Relaxed structures: R-3m PdCoO2(0001) on I4/mcm CuAl2(110)

3 cells of PdCoO2(0001) on 1 of CuAl2(110), with [1-100] along [001]; the film is strained by +0.2% and −1.8% in the plane and +0.5% along its normal. The learned potential PET-MAD placed the film on the substrate, for up to three pairs of terminations. DFT then relaxed up to 6 Å on each side of the interface, with the rest of the substrate held and the rest of the film rigid, and the same atoms of each slab alone.

The interface (12 Al, 6 Co, 6 Cu, 12 O and 6 Pd atoms), relaxed in r2SCAN+rVV10:
42
Lattice="4.7912 0 0 2.3956 4.2355 0 0 0 35.84" pbc="T T F"
Al 4.788 2.121 6.684
Cu 1.197 0.002 7.122
Cu 3.594 0 7.119
Al 2.395 2.119 7.832
Al 4.79 0.754 9.225
Al 4.79 3.489 9.223
Al 2.396 2.118 10.558
Cu 1.198 0 11.31
Cu 3.593 0 11.31
Al 4.791 2.118 12.08
Al 2.419 0.774 13.383
Al 2.431 3.464 13.38
Al 4.676 2.121 14.839
Cu 1.221 0.091 15.456
Cu 6.011 4.151 15.451
Al 2.374 2.121 17.136
Al 4.769 0.709 17.487
Al 4.769 3.528 17.487
Pd 3.149 0.733 19.303
Pd 5.575 2.123 19.294
Pd 3.149 3.511 19.304
O 3.2 0.715 21.45
O 5.604 2.122 21.44
O 3.2 3.53 21.45
Co 4.81 0.71 22.415
Co 2.416 2.122 22.42
Co 4.81 3.534 22.416
O 1.625 0.708 23.385
O 4.024 2.122 23.385
O 6.416 3.537 23.385
Pd 1.625 0.712 25.377
Pd 4.02 2.124 25.377
Pd 6.416 3.536 25.377
O 1.621 0.714 27.34
O 4.017 2.126 27.34
O 6.412 3.537 27.34
Co 3.228 0.715 28.336
Co 5.624 2.127 28.336
Co 3.228 3.538 28.336
O 4.832 0.716 29.211
O 2.436 2.127 29.211
O 4.832 3.539 29.211

The strained slab of R-3m PdCoO2(0001) alone (6 Co, 12 O and 6 Pd atoms), relaxed in r2SCAN+rVV10:
24
Lattice="4.7912 0 0 2.3956 4.2355 0 0 0 23.04" pbc="T T F"
Pd 3.257 0.713 6.602
Pd 5.653 2.124 6.602
Pd 3.257 3.536 6.602
O 3.236 0.715 8.651
O 5.632 2.127 8.651
O 3.237 3.539 8.65
Co 4.843 0.715 9.617
Co 2.447 2.127 9.617
Co 4.843 3.538 9.617
O 1.658 0.715 10.59
O 4.054 2.126 10.59
O 6.45 3.538 10.59
Pd 1.655 0.716 12.592
Pd 4.051 2.127 12.592
Pd 6.447 3.539 12.592
O 1.652 0.717 14.555
O 4.048 2.129 14.555
O 6.443 3.541 14.555
Co 3.259 0.718 15.551
Co 5.654 2.13 15.551
Co 3.259 3.542 15.551
O 4.863 0.719 16.427
O 2.467 2.131 16.427
O 4.863 3.543 16.427

The interface (12 Al, 6 Co, 6 Cu, 12 O and 6 Pd atoms), relaxed in r2SCAN+rVV10:
42
Lattice="4.7912 0 0 2.3956 4.2355 0 0 0 35.84" pbc="T T F"
Al 4.783 0.748 6.615
Al 4.786 3.497 6.613
Al 2.391 2.121 7.864
Cu 1.195 0.005 8.75
Cu 3.589 0.005 8.752
Al 4.786 2.123 9.453
Al 2.392 0.781 10.848
Al 2.393 3.469 10.846
Al 4.791 2.118 12.173
Cu 1.2 0.001 12.935
Cu 3.595 0.002 12.949
Al 2.397 2.12 13.599
Al 4.792 0.741 15.057
Al 4.799 3.5 15.058
Al 2.401 2.122 16.214
Cu 1.203 0.003 17.211
Cu 3.598 0.004 17.203
Al 4.797 2.121 17.631
Pd 2.401 2.121 18.66
Pd 4.801 0.635 19.469
Pd 4.793 3.608 19.469
O 4.796 0.708 21.533
O 2.402 2.116 21.493
O 4.797 3.526 21.532
Co 1.617 0.719 22.48
Co 3.994 2.117 22.48
Co 6.409 3.513 22.48
O 3.219 0.703 23.452
O 5.612 2.116 23.453
O 3.219 3.53 23.453
Pd 3.215 0.706 25.443
Pd 5.611 2.118 25.443
Pd 3.215 3.53 25.443
O 3.212 0.708 27.406
O 5.607 2.12 27.406
O 3.212 3.532 27.406
Co 4.818 0.709 28.402
Co 2.423 2.121 28.402
Co 4.818 3.533 28.402
O 1.631 0.71 29.277
O 4.027 2.122 29.277
O 6.422 3.534 29.277

The interface (12 Al, 6 Co, 6 Cu, 12 O and 6 Pd atoms), relaxed in r2SCAN+rVV10:
42
Lattice="4.7912 0 0 2.3956 4.2355 0 0 0 35.84" pbc="T T F"
Al 4.788 2.121 6.763
Cu 1.197 0.002 7.201
Cu 3.594 0 7.198
Al 2.395 2.119 7.911
Al 4.79 0.754 9.303
Al 4.79 3.489 9.302
Al 2.396 2.118 10.637
Cu 1.198 0 11.389
Cu 3.593 0 11.389
Al 4.791 2.118 12.159
Al 2.507 0.76 13.499
Al 2.499 3.456 13.489
Al 4.978 2.1 14.752
Cu 1.351 0.088 15.636
Cu 6.14 4.111 15.649
Al 2.712 2.101 16.213
Al 4.745 0.573 17.786
O 3.844 2.108 17.779
Al 4.75 3.64 17.787
O 1.355 0.516 18.938
O 6.146 3.7 18.949
Co 3.019 0.802 20.305
Co 5.316 2.112 20.342
Co 3.019 3.421 20.304
O 4.58 0.716 21.214
O 2.201 2.111 21.243
O 4.579 3.508 21.214
Pd 4.582 0.706 23.238
Pd 4.581 3.521 23.238
Pd 2.192 2.113 23.252
O 4.583 0.703 25.239
O 2.187 2.115 25.239
O 4.583 3.527 25.239
Co 1.398 0.703 26.204
Co 3.794 2.115 26.204
Co 6.189 3.527 26.204
O 3.004 0.703 27.151
O 5.4 2.115 27.151
O 3.004 3.527 27.151
Pd 3.012 0.716 29.223
Pd 5.408 2.127 29.223
Pd 3.012 3.539 29.223

The strained slab of R-3m PdCoO2(0001) alone (6 Co, 12 O and 6 Pd atoms), relaxed in r2SCAN+rVV10:
24
Lattice="4.7912 0 0 2.3956 4.2355 0 0 0 23.04" pbc="T T F"
O 1.521 0.681 6.579
O 3.917 2.093 6.58
O 6.312 3.505 6.58
Co 3.125 0.681 7.466
Co 5.521 2.093 7.466
Co 3.125 3.505 7.466
O 4.732 0.681 8.463
O 2.337 2.093 8.463
O 4.732 3.504 8.463
Pd 4.726 0.683 10.443
Pd 2.33 2.095 10.443
Pd 4.726 3.507 10.443
O 4.723 0.683 12.444
O 2.327 2.095 12.444
O 4.723 3.507 12.444
Co 1.538 0.683 13.409
Co 3.934 2.095 13.409
Co 6.329 3.507 13.409
O 3.144 0.683 14.356
O 5.54 2.095 14.356
O 3.144 3.507 14.356
Pd 3.152 0.696 16.428
Pd 5.548 2.108 16.428
Pd 3.152 3.52 16.428
